Relaxed point defects in Al2TiO5 (Cmcm)

Each is one defect in a periodic cell, named by the atoms that it adds and removes. Nearby atoms may have rearranged, and its site needn't be the most stable one. Unless it was free, the lattice is the bulk crystal's, which may come from another functional.

One interstitial Br atom (Al24BrO60Ti12, charge -1), loosely relaxed in r2SCAN:
97
Lattice="3.5921 -9.347 0 8.9803 4.6735 0 3.5921 0 9.6707" pbc="T T T"
Al 1.746 -3.371 0.501
Al 5.442 -3.377 0.491
Al 8.978 -3.361 0.538
O 3.596 -2.887 0.524
Al 7.18 1.319 0.533
Al 3.591 -8.031 0.577
O 5.403 -7.587 0.632
O 7.205 -2.868 0.599
O 10.762 -2.904 0.626
Al 3.603 1.302 0.553
O 5.397 1.75 0.625
O 8.953 1.796 0.613
O 5.808 -5.109 1.048
O 10.362 -0.43 1.049
O 8.981 -5.094 1.111
O 3.6 -0.435 1.131
O 7.183 -0.4 1.121
O 8.968 4.25 1.124
O 7.227 -7.215 2.413
Ti 5.396 -6.356 2.414
Ti 8.967 -6.406 2.409
Br 3.598 -4.756 2.413
O 12.573 -2.693 2.413
O 5.403 -2.487 2.408
O 8.942 -2.534 2.412
Ti 3.602 -1.74 2.415
Ti 7.205 -1.716 2.411
Ti 10.773 -1.678 2.414
O 7.178 2.19 2.415
O 10.771 2.189 2.411
Ti 8.971 2.947 2.414
O 8.983 -5.096 3.7
O 12.564 -5.099 3.704
O 3.602 -0.431 3.702
O 7.178 -0.398 3.701
O 5.811 -5.109 3.781
O 10.365 -0.429 3.78
O 5.406 -7.588 4.196
Al 12.574 -3.36 4.248
O 7.197 -2.869 4.218
O 10.764 -2.904 4.194
O 5.394 1.751 4.207
O 8.955 1.794 4.217
Al 7.194 -8.043 4.283
Al 5.438 -3.377 4.329
Al 8.976 -3.362 4.274
O 3.595 -2.885 4.301
Al 7.18 1.318 4.299
Al 10.727 1.302 4.328
Al 5.439 -5.994 5.382
Al 8.982 -5.981 5.37
O 12.582 -1.72 5.412
Al 3.59 -1.318 5.39
Al 7.187 -1.299 5.368
Al 10.738 -1.322 5.38
Al 8.966 3.372 5.375
O 7.22 -6.457 5.537
O 10.762 -6.413 5.498
O 8.954 -1.767 5.537
O 5.402 -1.734 5.502
O 10.759 2.938 5.487
O 8.969 -4.259 5.948
O 12.567 -4.245 5.94
O 5.356 -4.259 5.979
O 3.594 0.412 5.965
O 7.194 0.418 5.964
O 10.813 0.414 5.98
O 5.395 -6.862 7.241
Ti 8.969 -2.937 7.238
Ti 12.568 -2.936 7.228
O 10.777 -2.201 7.199
Ti 10.777 1.745 7.247
O 8.984 2.478 7.23
Ti 7.192 -7.618 7.262
O 8.986 -6.88 7.293
Ti 5.383 -2.925 7.252
O 3.584 -2.172 7.25
O 7.172 -2.189 7.273
Ti 7.192 1.726 7.261
O 5.423 -4.257 8.522
O 8.958 -4.272 8.514
O 12.567 -4.252 8.524
O 7.19 0.404 8.548
O 10.782 0.431 8.537
O 7.175 -8.917 8.556
O 12.554 -1.763 8.937
O 10.813 -6.459 8.975
O 5.365 -1.735 9.013
O 9.004 -1.74 8.989
O 10.765 2.94 9.007
O 7.184 -6.395 9.08
Al 9.027 -6 9.119
Al 12.575 -5.977 9.119
Al 7.185 -1.328 9.107
Al 10.786 -1.294 9.12
Al 14.329 -1.314 9.115
Al 12.557 3.375 9.127

One interstitial Br atom (Al24BrO60Ti12, charge +1), loosely relaxed in r2SCAN:
97
Lattice="3.5921 -9.347 0 8.9803 4.6735 0 3.5921 0 9.6707" pbc="T T T"
Al 3.524 -7.919 0.471
O 5.382 -7.415 0.502
Al 1.789 -3.413 0.544
Al 8.958 -3.361 0.526
Al 5.378 -3.32 0.529
Al 7.192 1.316 0.541
Al 3.642 1.437 0.479
O 7.174 -2.91 0.63
O 10.734 -2.904 0.598
O 5.417 1.789 0.602
O 3.548 -2.847 0.668
O 9.008 1.819 0.67
O 8.986 -5.085 1.124
O 5.342 -5.028 1.123
O 7.208 -0.411 1.138
O 10.751 -0.449 1.123
O 3.784 -0.357 1.188
O 8.769 4.309 1.183
Br 1.778 -0.283 1.542
O 7.172 -7.141 2.343
Ti 5.377 -6.364 2.376
Ti 8.973 -6.4 2.407
O 5.391 -2.52 2.423
O 8.97 -2.501 2.416
O 12.576 -2.489 2.351
Ti 10.769 -1.761 2.414
Ti 7.186 -1.736 2.419
O 7.167 2.131 2.427
Ti 3.587 -1.91 2.531
Ti 8.977 2.75 2.536
O 10.773 1.865 2.561
O 12.55 -5.187 3.731
O 5.398 -5.114 3.708
O 8.961 -5.115 3.704
O 3.602 -0.501 3.736
O 10.782 -0.504 3.734
O 7.153 -0.444 3.72
O 5.381 -7.634 4.159
O 3.624 -2.994 4.218
O 10.785 -2.992 4.174
O 7.191 -2.943 4.195
O 5.347 1.724 4.18
O 8.936 1.668 4.222
Al 7.162 -8.089 4.297
Al 5.428 -3.405 4.326
Al 8.983 -3.385 4.279
Al 12.572 -3.424 4.292
Al 10.773 1.213 4.325
Al 7.121 1.269 4.319
Al 5.376 -6.023 5.364
Al 8.955 -6.004 5.369
Al 10.782 -1.377 5.382
Al 3.586 -1.347 5.417
Al 7.185 -1.338 5.378
Al 8.97 3.318 5.416
O 7.167 -6.461 5.47
O 10.751 -6.462 5.471
O 5.389 -1.787 5.485
O 8.983 -1.778 5.453
O 12.572 -1.799 5.459
O 10.77 2.85 5.453
O 5.403 -4.3 5.977
O 8.972 -4.278 5.957
O 12.577 -4.296 5.962
O 3.566 0.387 5.976
O 7.15 0.388 5.988
O 10.779 0.356 5.983
Ti 7.168 -7.611 7.232
O 5.369 -6.885 7.233
O 8.963 -6.846 7.242
Ti 5.391 -2.953 7.238
Ti 12.562 -2.96 7.235
Ti 8.98 -2.95 7.216
O 3.576 -2.207 7.229
O 7.196 -2.189 7.238
O 10.765 -2.21 7.228
Ti 7.161 1.736 7.24
Ti 10.768 1.695 7.241
O 8.978 2.457 7.224
O 12.582 -4.253 8.532
O 8.946 -4.216 8.538
O 7.211 -8.913 8.561
O 5.354 -4.254 8.551
O 7.154 0.442 8.571
O 10.791 0.419 8.557
O 5.384 -1.764 8.923
O 7.135 -6.38 8.974
O 10.801 -6.368 8.975
O 12.543 -1.751 8.993
O 8.976 -1.732 9.029
O 10.789 2.925 9
Al 12.6 -5.964 9.111
Al 8.962 -5.926 9.077
Al 7.197 -1.302 9.072
Al 10.771 -1.308 9.132
Al 14.318 -1.307 9.1
Al 12.556 3.364 9.066

One interstitial Br atom (Al24BrO60Ti12, charge +3), loosely relaxed in r2SCAN:
97
Lattice="3.5921 -9.347 0 8.9803 4.6735 0 3.5921 0 9.6707" pbc="T T T"
Al 3.593 -8.109 0.531
Al 8.934 -3.371 0.505
Al 1.785 -3.283 0.473
Al 5.396 -3.272 0.479
Al 3.638 1.326 0.476
Al 7.19 1.317 0.532
O 3.592 -2.878 0.576
O 7.171 -2.916 0.637
O 8.988 1.722 0.63
O 5.399 1.77 0.629
O 5.399 -7.59 0.669
O 10.763 -2.93 0.678
O 8.986 -5.077 1.122
O 3.586 -0.379 1.102
O 7.175 -0.409 1.123
O 8.986 4.201 1.099
O 5.238 -5.049 1.179
O 10.936 -0.384 1.177
O 7.202 -7.153 2.415
Ti 5.425 -6.696 2.407
Ti 9.024 -6.377 2.412
Br 3.59 -4.813 2.413
O 12.578 -2.835 2.415
O 8.963 -2.49 2.414
O 5.359 -2.438 2.412
Ti 10.748 -2.039 2.414
Ti 7.147 -1.695 2.416
Ti 3.582 -1.631 2.412
O 7.191 2.191 2.41
O 10.804 2.21 2.409
Ti 8.99 2.923 2.413
O 5.219 -5.043 3.645
O 10.963 -0.38 3.638
O 8.987 -5.071 3.704
O 12.576 -5.143 3.724
O 3.585 -0.38 3.724
O 7.176 -0.411 3.706
O 5.404 -7.585 4.156
O 3.591 -2.878 4.248
O 7.17 -2.916 4.191
O 10.765 -2.922 4.156
O 8.985 1.72 4.187
O 5.399 1.773 4.193
Al 7.232 -8.019 4.334
Al 8.934 -3.366 4.33
Al 12.578 -3.432 4.297
Al 7.189 1.32 4.287
Al 5.394 -3.271 4.353
Al 10.763 1.391 4.355
O 7.164 -6.406 5.441
Al 5.371 -5.976 5.442
Al 8.981 -5.975 5.366
O 12.58 -1.781 5.444
O 9.009 -1.743 5.44
Al 3.583 -1.296 5.409
Al 7.2 -1.288 5.385
Al 8.967 3.345 5.396
O 10.773 -6.42 5.479
O 5.395 -1.722 5.499
Al 10.806 -1.306 5.456
O 10.763 2.939 5.498
O 5.411 -4.247 5.944
O 10.757 0.421 5.938
O 8.978 -4.251 5.976
O 12.572 -4.262 5.961
O 3.588 0.433 5.976
O 7.191 0.432 5.957
Ti 12.574 -2.966 7.25
Ti 5.392 -2.921 7.245
Ti 8.985 -2.932 7.247
O 3.591 -2.189 7.242
O 7.2 -2.174 7.235
O 10.798 -2.177 7.241
Ti 7.179 1.743 7.223
Ti 7.187 -7.623 7.256
O 5.387 -6.839 7.251
O 8.959 -6.837 7.256
Ti 10.765 1.736 7.266
O 8.965 2.49 7.264
O 7.174 -8.933 8.537
O 5.377 -4.251 8.544
O 12.572 -4.258 8.531
O 7.175 0.438 8.516
O 10.796 0.419 8.527
O 8.994 -4.239 8.556
O 5.384 -1.735 8.988
O 8.995 -1.721 9
O 10.774 2.918 9.011
O 7.179 -6.452 9.061
O 10.749 -6.401 9.058
Al 8.958 -5.972 9.05
Al 12.571 -5.989 9.124
O 12.597 -1.748 9.064
Al 7.188 -1.284 9.085
Al 10.795 -1.29 9.123
Al 14.386 -1.303 9.055
Al 12.559 3.345 9.098

One interstitial Br atom (Al24BrO60Ti12, charge +5), loosely relaxed in r2SCAN:
97
Lattice="3.5921 -9.347 0 8.9803 4.6735 0 3.5921 0 9.6707" pbc="T T T"
Al 3.467 -8.101 0.484
Al 1.763 -3.367 0.511
Al 5.289 -3.323 0.531
Al 8.96 -3.347 0.513
Al 3.604 1.276 0.505
Al 7.214 1.304 0.466
O 3.544 -2.935 0.626
O 10.705 -2.94 0.624
O 8.969 1.745 0.605
O 5.328 -7.711 0.707
O 5.399 1.742 0.698
O 7.127 -3.268 0.998
O 7.147 -0.469 1.029
O 3.586 -0.416 1.123
O 10.721 -0.417 1.101
O 8.913 4.235 1.128
O 5.558 -5.151 1.192
O 8.767 -5.11 1.234
O 7.195 -7.011 2.41
Br 5.21 -6.692 2.435
Ti 9.128 -6.64 2.42
Ti 7.178 -4.634 2.41
O 5.319 -2.453 2.411
O 12.441 -2.544 2.425
O 8.92 -2.415 2.408
Ti 3.537 -1.71 2.418
Ti 10.651 -1.657 2.414
Ti 7.112 -1.597 2.412
O 7.25 2.071 2.418
O 10.75 2.184 2.424
Ti 9.004 2.945 2.42
O 8.764 -5.121 3.626
O 5.564 -5.179 3.662
O 12.484 -5.108 3.716
O 3.601 -0.422 3.713
O 10.735 -0.413 3.716
O 7.131 -3.271 3.828
O 7.157 -0.472 3.798
O 5.327 -7.74 4.093
O 5.39 1.728 4.135
O 3.552 -2.934 4.207
O 10.705 -2.934 4.213
O 8.963 1.751 4.229
Al 7.196 -8.087 4.343
Al 8.966 -3.36 4.332
Al 5.296 -3.33 4.317
Al 7.211 1.3 4.347
Al 10.743 1.316 4.304
Al 12.44 -3.424 4.357
Al 8.916 -6.014 5.412
O 5.454 -1.813 5.43
O 8.85 -1.821 5.428
O 12.576 -1.791 5.431
Al 3.587 -1.339 5.381
Al 10.729 -1.311 5.374
Al 8.934 3.338 5.374
O 7.127 -6.513 5.453
O 10.707 -6.417 5.462
Al 5.368 -5.981 5.498
O 10.75 2.943 5.477
Al 7.153 -1.201 5.569
O 5.38 -4.258 5.91
O 8.9 -4.291 5.947
O 12.523 -4.286 5.998
O 3.612 0.385 5.975
O 10.716 0.418 5.966
O 7.141 0.482 6.005
O 3.59 -2.193 7.213
O 10.716 -2.162 7.182
Ti 10.746 1.799 7.183
Ti 7.151 -7.664 7.27
O 8.927 -6.84 7.274
Ti 5.359 -2.962 7.277
Ti 8.937 -2.99 7.254
Ti 12.517 -2.978 7.257
O 7.185 -2.167 7.297
O 14.318 -2.201 7.285
Ti 7.156 1.775 7.285
O 8.926 2.534 7.259
O 7.15 -8.967 8.527
O 5.344 -4.298 8.504
O 7.203 0.41 8.536
O 10.74 0.496 8.487
O 8.944 -4.271 8.59
O 12.487 -4.269 8.587
Al 10.733 -1.182 8.925
O 5.366 -1.764 9.001
O 10.731 2.942 9.034
O 7.166 -6.464 9.09
O 10.729 -6.478 9.081
Al 8.944 -5.999 9.066
Al 12.531 -5.996 9.086
O 9.036 -1.815 9.072
O 12.433 -1.813 9.061
Al 7.162 -1.32 9.129
Al 14.318 -1.339 9.126
Al 12.548 3.33 9.126

One interstitial Br atom (Al24BrO60Ti12, atomic moments summing to 0.9 μB), loosely relaxed in r2SCAN:
97
Lattice="3.5921 -9.347 0 8.9803 4.6735 0 3.5921 0 9.6707" pbc="T T T"
Al 3.515 -7.991 0.499
O 5.381 -7.459 0.517
Al 8.959 -3.362 0.523
Al 5.383 -3.341 0.534
Al 7.187 1.309 0.534
Al 3.652 1.363 0.496
Al 1.788 -3.395 0.555
O 7.179 -2.917 0.62
O 10.725 -2.882 0.597
O 5.42 1.809 0.587
O 3.563 -2.873 0.654
O 8.992 1.795 0.654
O 5.359 -5.054 1.126
O 8.969 -5.081 1.119
O 12.133 -5.077 1.111
O 4.024 -0.394 1.115
O 7.204 -0.419 1.125
O 10.752 -0.439 1.126
Br 1.797 -0.268 1.793
O 7.182 -7.159 2.358
Ti 5.382 -6.394 2.378
Ti 8.982 -6.402 2.399
O 5.406 -2.537 2.409
O 8.965 -2.5 2.419
O 12.567 -2.502 2.368
Ti 10.763 -1.755 2.41
Ti 7.173 -1.738 2.413
O 7.154 2.123 2.419
Ti 3.589 -1.836 2.492
O 10.77 1.885 2.53
Ti 8.974 2.831 2.488
O 12.451 -5.159 3.749
O 5.396 -5.122 3.704
O 8.964 -5.108 3.698
O 10.776 -0.49 3.724
O 7.155 -0.442 3.713
O 3.709 -0.478 3.758
O 5.383 -7.636 4.175
O 3.621 -2.97 4.205
O 10.773 -2.968 4.186
O 7.185 -2.943 4.196
O 5.359 1.741 4.191
O 8.94 1.699 4.209
Al 7.177 -8.08 4.308
Al 5.415 -3.402 4.313
Al 8.976 -3.381 4.282
Al 12.561 -3.411 4.298
Al 10.772 1.238 4.297
Al 7.137 1.28 4.3
Al 5.378 -6.013 5.367
Al 8.958 -6.001 5.363
Al 10.776 -1.362 5.379
Al 3.6 -1.345 5.412
Al 7.183 -1.334 5.378
O 10.771 2.877 5.441
Al 8.959 3.321 5.404
O 7.168 -6.453 5.47
O 10.746 -6.454 5.484
O 5.398 -1.785 5.498
O 8.976 -1.772 5.461
O 12.572 -1.789 5.455
O 5.396 -4.289 5.973
O 8.966 -4.278 5.955
O 12.585 -4.29 5.97
O 3.56 0.393 5.984
O 7.159 0.394 5.972
O 10.778 0.372 5.963
Ti 7.17 -7.612 7.247
O 5.371 -6.876 7.233
O 8.959 -6.853 7.242
Ti 8.974 -2.955 7.23
Ti 12.565 -2.955 7.235
O 3.584 -2.207 7.221
O 7.19 -2.195 7.246
O 10.769 -2.215 7.211
Ti 7.158 1.731 7.24
Ti 10.771 1.708 7.233
O 8.972 2.454 7.209
Ti 5.391 -2.945 7.254
O 12.581 -4.254 8.532
O 8.955 -4.245 8.539
O 10.776 0.412 8.542
O 7.229 -8.922 8.552
O 5.364 -4.253 8.554
O 7.13 0.425 8.552
O 7.14 -6.399 8.988
O 10.795 -6.391 8.974
O 5.381 -1.751 8.98
O 8.993 -1.767 8.99
O 12.544 -1.744 8.985
O 10.774 2.908 8.953
Al 8.964 -5.959 9.093
Al 12.588 -5.971 9.109
Al 7.214 -1.301 9.124
Al 10.771 -1.311 9.124
Al 14.329 -1.306 9.109
Al 12.537 3.373 9.121

One interstitial Br atom (Al24BrO60Ti12, charge +4, atomic moments summing to 0.9 μB), loosely relaxed in r2SCAN:
97
Lattice="3.5921 -9.347 0 8.9803 4.6735 0 3.5921 0 9.6707" pbc="T T T"
Al 3.595 -8.079 0.521
Al 8.923 -3.381 0.498
Al 1.774 -3.283 0.476
Al 5.398 -3.274 0.476
Al 3.651 1.321 0.458
Al 7.193 1.316 0.528
O 3.587 -2.934 0.624
O 7.163 -2.925 0.633
O 8.988 1.734 0.637
O 5.406 1.768 0.619
O 5.411 -7.598 0.687
O 10.755 -2.935 0.695
O 8.986 -5.08 1.12
O 3.592 -0.39 1.083
O 7.172 -0.411 1.116
O 8.99 4.236 1.109
O 5.193 -5.067 1.198
O 10.971 -0.399 1.194
O 7.24 -7.171 2.415
Ti 5.492 -6.7 2.407
Ti 9.046 -6.373 2.412
Br 3.589 -4.751 2.415
O 12.576 -2.672 2.417
O 8.926 -2.499 2.416
O 5.352 -2.44 2.411
Ti 10.68 -2.035 2.416
Ti 7.125 -1.687 2.415
Ti 3.578 -1.612 2.41
O 7.2 2.194 2.409
O 10.802 2.218 2.41
Ti 8.991 2.944 2.414
O 5.176 -5.061 3.629
O 11.001 -0.395 3.622
O 8.984 -5.074 3.707
O 12.579 -5.105 3.71
O 3.594 -0.391 3.737
O 7.178 -0.412 3.707
O 5.414 -7.592 4.141
O 10.754 -2.926 4.142
O 3.59 -2.931 4.203
O 7.163 -2.924 4.197
O 8.986 1.737 4.179
O 5.406 1.773 4.203
Al 7.245 -8.025 4.346
Al 8.923 -3.378 4.343
Al 12.577 -3.401 4.308
Al 7.192 1.321 4.286
Al 5.399 -3.277 4.357
Al 10.753 1.394 4.355
O 7.16 -6.409 5.439
Al 8.985 -5.981 5.365
O 9.007 -1.752 5.443
O 12.576 -1.786 5.444
Al 3.585 -1.284 5.431
Al 7.195 -1.289 5.385
Al 8.975 3.36 5.386
O 10.782 -6.413 5.478
Al 5.368 -5.989 5.464
O 5.379 -1.736 5.49
Al 10.802 -1.314 5.479
O 10.78 2.933 5.484
O 5.407 -4.257 5.939
O 10.749 0.418 5.924
O 8.971 -4.261 5.986
O 12.584 -4.257 5.959
O 3.591 0.435 5.982
O 7.193 0.432 5.953
Ti 5.386 -2.935 7.247
Ti 8.977 -2.943 7.249
O 3.597 -2.188 7.243
O 7.19 -2.177 7.23
O 10.79 -2.181 7.25
Ti 7.19 1.752 7.207
Ti 7.192 -7.622 7.258
O 5.385 -6.84 7.255
O 8.961 -6.835 7.252
Ti 12.57 -2.975 7.258
Ti 10.768 1.732 7.268
O 8.977 2.494 7.26
O 7.185 -8.928 8.538
O 12.57 -4.267 8.53
O 7.177 0.445 8.502
O 10.798 0.412 8.52
O 5.368 -4.258 8.557
O 8.989 -4.247 8.57
Al 8.961 -5.982 9.027
O 5.398 -1.746 9
O 8.973 -1.734 9.008
Al 14.384 -1.314 9.043
O 10.784 2.918 9.007
O 7.181 -6.456 9.064
O 10.749 -6.403 9.059
Al 12.577 -5.997 9.122
O 12.596 -1.754 9.071
Al 7.184 -1.265 9.056
Al 10.788 -1.296 9.122
Al 12.564 3.359 9.106

One interstitial Br atom (Al48BrO120Ti24, charge +2, atomic moments summing to 0.9 μB), loosely relaxed in r2SCAN:
193
Lattice="0 9.347 9.6707 0 9.347 -9.6707 -10.7763 9.347 0" pbc="T T T"
O -7.206 15.806 -9.105
O -1.781 11.112 -9.037
O -5.536 13.666 -8.451
O -10.773 18.29 -8.547
Ti -0.001 7.634 -7.257
O -3.562 11.508 -7.257
Br -7.178 13.907 -7.26
O -5.404 16.243 -7.264
Ti -7.184 17.037 -7.252
O -10.761 20.89 -7.254
Ti -5.348 12.051 -7.178
Ti -1.756 12.306 -7.249
O -8.962 16.237 -7.242
O -8.827 13.661 -6.053
O -3.578 8.925 -5.951
O -1.787 13.608 -5.959
O -10.771 18.28 -5.964
O -5.192 13.561 -5.925
O -7.179 18.297 -5.945
O -5.365 11.047 -5.504
O -1.775 11.102 -5.473
O -10.774 15.773 -5.479
O -3.58 15.795 -5.47
O -8.975 20.451 -5.47
O -7.16 15.804 -5.4
Al -10.761 20.007 -5.377
Al -3.532 10.626 -5.325
Al -8.987 15.412 -5.332
Al -5.341 15.363 -5.312
Al -3.588 8.02 -4.285
Al -0.009 8.041 -4.289
O -7.157 12.255 -4.254
Al -8.954 12.709 -4.256
Al -1.784 12.715 -4.29
Al -7.17 17.391 -4.262
Al -3.576 17.402 -4.28
Al -8.979 22.063 -4.299
O -1.793 7.592 -4.19
O -3.582 12.239 -4.191
Al -5.359 12.718 -4.221
O -8.983 16.963 -4.181
O -5.367 16.96 -4.166
O -10.768 21.616 -4.183
O -3.583 9.747 -3.685
O 0 9.765 -3.709
O -8.993 14.44 -3.74
O -5.384 14.446 -3.691
O -1.804 14.44 -3.705
O -7.183 19.119 -3.691
Ti -1.795 6.397 -2.415
O -3.592 7.149 -2.414
Ti -7.179 11.069 -2.423
Ti -3.582 11.07 -2.401
Ti -0.009 11.069 -2.429
O -8.966 11.841 -2.449
O -5.387 11.834 -2.436
O -1.796 11.829 -2.416
Ti -8.984 15.747 -2.41
Ti -5.376 15.765 -2.391
Ti -1.796 15.752 -2.416
O -10.773 16.497 -2.417
O -7.183 16.506 -2.412
O -3.585 16.513 -2.408
Ti -7.19 20.416 -2.409
O -8.981 21.182 -2.395
O -1.797 5.093 -1.122
O -0.008 9.748 -1.144
O -7.185 9.773 -1.14
O -3.591 9.766 -1.122
O -8.977 14.432 -1.142
O -5.377 14.44 -1.125
O -1.788 14.442 -1.126
O -7.175 19.106 -1.115
O -3.601 19.125 -1.126
O -8.983 23.793 -1.141
O -5.384 7.618 -0.653
O -10.767 12.278 -0.655
O -7.181 12.273 -0.658
O -3.599 12.271 -0.65
O -1.796 7.593 -0.641
Al -7.198 8.044 -0.571
O -0.009 12.24 -0.64
O -8.981 16.932 -0.648
O -5.384 16.938 -0.643
O -1.8 16.953 -0.642
Al -0.016 17.401 -0.551
O -7.211 21.605 -0.576
Al -9.009 22.066 -0.609
Al -5.415 22.057 -0.575
Al -1.791 3.373 -0.536
Al -3.579 8.041 -0.543
Al -0.002 8.021 -0.543
Al -8.975 12.711 -0.539
Al -5.389 12.716 -0.533
Al -1.806 12.716 -0.543
Al -7.183 17.358 -0.548
Al -3.59 17.39 -0.537
Al -1.794 5.994 0.546
Al -5.379 6.068 0.495
Al -0.058 10.625 0.499
Al -10.766 10.668 0.536
Al -7.184 10.68 0.532
Al -3.605 10.663 0.544
Al -8.981 15.328 0.541
Al -5.383 15.329 0.549
Al -1.801 15.342 0.54
Al -3.557 20.007 0.525
Al -9.027 24.711 0.482
O -3.593 6.429 0.645
O -8.976 11.105 0.63
O -5.392 11.105 0.637
O -1.816 11.105 0.641
O -10.774 15.773 0.642
O -7.183 15.75 0.634
O -3.592 15.783 0.646
O -0.012 15.792 0.638
Al -7.174 19.941 0.553
O -9.003 20.397 0.675
O -5.376 20.485 0.683
O -1.785 4.264 1.137
O -3.596 8.936 1.131
O -0.013 8.924 1.123
O -7.188 8.951 1.113
O -8.977 13.606 1.123
O -5.384 13.605 1.134
O -1.804 13.608 1.127
O -7.168 18.223 1.117
O -3.6 18.288 1.131
O -9.177 22.91 1.094
O -1.801 6.875 2.417
Ti -3.59 7.64 2.425
Ti -0.003 7.619 2.42
O -7.184 11.541 2.419
O -3.606 11.545 2.423
O -0.031 11.508 2.426
Ti -8.971 12.304 2.415
Ti -5.397 12.304 2.423
Ti -1.834 12.309 2.418
O -8.985 16.201 2.418
O -5.382 16.2 2.422
O -1.792 16.221 2.421
Ti -7.183 16.925 2.42
Ti -3.588 16.969 2.42
O -7.186 20.561 2.424
Ti -9.021 21.402 2.352
O -3.593 8.946 3.717
O -8.983 13.605 3.705
O -5.39 13.605 3.716
O -1.805 13.611 3.704
O -7.2 18.222 3.724
O -10.77 18.287 3.708
O -0.002 6.434 4.193
O -5.393 11.106 4.209
O -1.81 11.114 4.207
O -7.185 15.75 4.205
O -3.593 15.773 4.199
O -8.996 20.484 4.161
Al -1.793 5.994 4.3
Al -7.184 10.679 4.307
Al -3.602 10.671 4.305
Al -0.037 10.658 4.315
Al -8.985 15.329 4.289
Al -5.386 15.328 4.298
Al -1.797 15.34 4.296
Al -7.197 19.94 4.288
Al -0.002 8.043 5.375
Al -5.394 12.713 5.378
Al -1.801 12.719 5.378
Al -7.185 17.356 5.388
O -10.763 21.637 5.446
O -1.792 7.606 5.483
O -7.187 12.273 5.497
O -3.602 12.279 5.495
O -8.985 16.937 5.481
O -5.386 16.932 5.488
O -3.59 9.781 5.977
O -8.993 14.439 5.963
O -5.391 14.433 5.98
O -1.794 14.44 5.964
O -10.77 19.124 5.966
O -7.195 19.104 5.956
O -0.007 7.166 7.247
Ti -5.384 15.748 7.247
Ti -8.992 15.765 7.23
O -7.184 16.506 7.25
Ti -3.593 11.09 7.255
Ti -0.001 11.089 7.256
O -5.403 11.841 7.29
O -1.797 11.841 7.257
O -0.004 9.78 8.535
O -5.374 14.441 8.577
O -9 16.96 9.003
O -3.606 12.29 9.069

One interstitial Br atom (Al24BrO60Ti12, charge +5), loosely relaxed in HSE06:
97
Lattice="3.5921 -9.347 0 8.9803 4.6735 0 3.5921 0 9.6707" pbc="T T T"
Al 3.404 -8.149 0.516
Al 1.781 -3.364 0.529
Al 5.325 -3.304 0.499
Al 8.932 -3.34 0.509
Al 3.645 1.252 0.503
Al 7.206 1.312 0.471
O 3.567 -2.912 0.617
O 10.681 -2.933 0.61
O 8.968 1.731 0.622
O 5.39 1.776 0.691
O 5.325 -7.915 1.003
O 7.152 -3.167 1
O 7.148 -0.442 1.039
O 5.614 -5.066 1.124
O 3.65 -0.427 1.13
O 10.756 -0.421 1.116
O 8.851 4.189 1.133
O 8.711 -5.098 1.218
O 7.129 -6.967 2.367
Br 5.208 -6.905 2.421
Ti 9.099 -6.572 2.417
Ti 7.025 -4.636 2.389
O 12.425 -2.675 2.438
O 5.326 -2.429 2.401
O 8.957 -2.338 2.435
Ti 3.57 -1.72 2.418
Ti 7.122 -1.586 2.414
Ti 10.677 -1.648 2.418
O 7.212 2.127 2.418
O 10.762 2.199 2.422
Ti 8.997 2.919 2.423
O 8.731 -5.117 3.624
O 12.438 -5.154 3.723
O 5.64 -5.107 3.708
O 3.647 -0.449 3.728
O 10.785 -0.42 3.719
O 5.355 -7.939 3.796
O 7.141 -3.189 3.802
O 7.132 -0.448 3.794
O 5.374 1.75 4.11
O 3.568 -2.932 4.214
O 10.693 -2.92 4.25
O 8.959 1.729 4.22
Al 12.39 -3.474 4.344
Al 5.325 -3.342 4.338
Al 8.936 -3.332 4.297
Al 7.195 1.307 4.34
Al 10.755 1.307 4.311
Al 7.246 -8.135 4.367
O 7.072 -6.572 5.418
Al 8.891 -5.979 5.386
O 12.689 -1.858 5.365
O 8.845 -1.788 5.433
Al 3.588 -1.365 5.39
Al 10.76 -1.317 5.367
Al 8.922 3.32 5.381
O 10.69 -6.418 5.465
Al 5.4 -5.877 5.498
O 5.446 -1.808 5.463
O 10.74 2.918 5.484
Al 7.138 -1.186 5.55
O 8.856 -4.255 5.923
O 12.564 -4.296 5.993
O 5.378 -4.212 5.974
O 3.585 0.367 5.996
O 10.75 0.41 5.971
O 7.11 0.494 6.011
O 10.77 -2.172 7.126
O 8.891 -6.809 7.229
Ti 8.949 -2.929 7.199
O 3.58 -2.212 7.234
Ti 10.734 1.782 7.191
Ti 7.158 -7.683 7.287
O 5.378 -6.867 7.346
Ti 12.554 -2.988 7.251
Ti 5.369 -2.933 7.317
O 7.183 -2.143 7.307
Ti 7.112 1.777 7.279
O 8.893 2.504 7.277
O 7.178 -8.971 8.549
O 5.391 -4.284 8.529
O 8.941 -4.2 8.514
O 7.148 0.418 8.542
O 10.739 0.499 8.487
O 12.467 -4.269 8.57
Al 8.944 -5.862 9.046
O 5.36 -1.762 9.025
O 9.056 -1.789 9.028
O 12.444 -1.807 9.039
Al 10.753 -1.174 8.952
O 10.718 2.935 9.022
O 10.653 -6.519 9.094
Al 12.506 -5.995 9.097
Al 7.172 -1.317 9.129
Al 14.343 -1.334 9.14
Al 12.534 3.312 9.131
O 7.248 -6.515 9.178
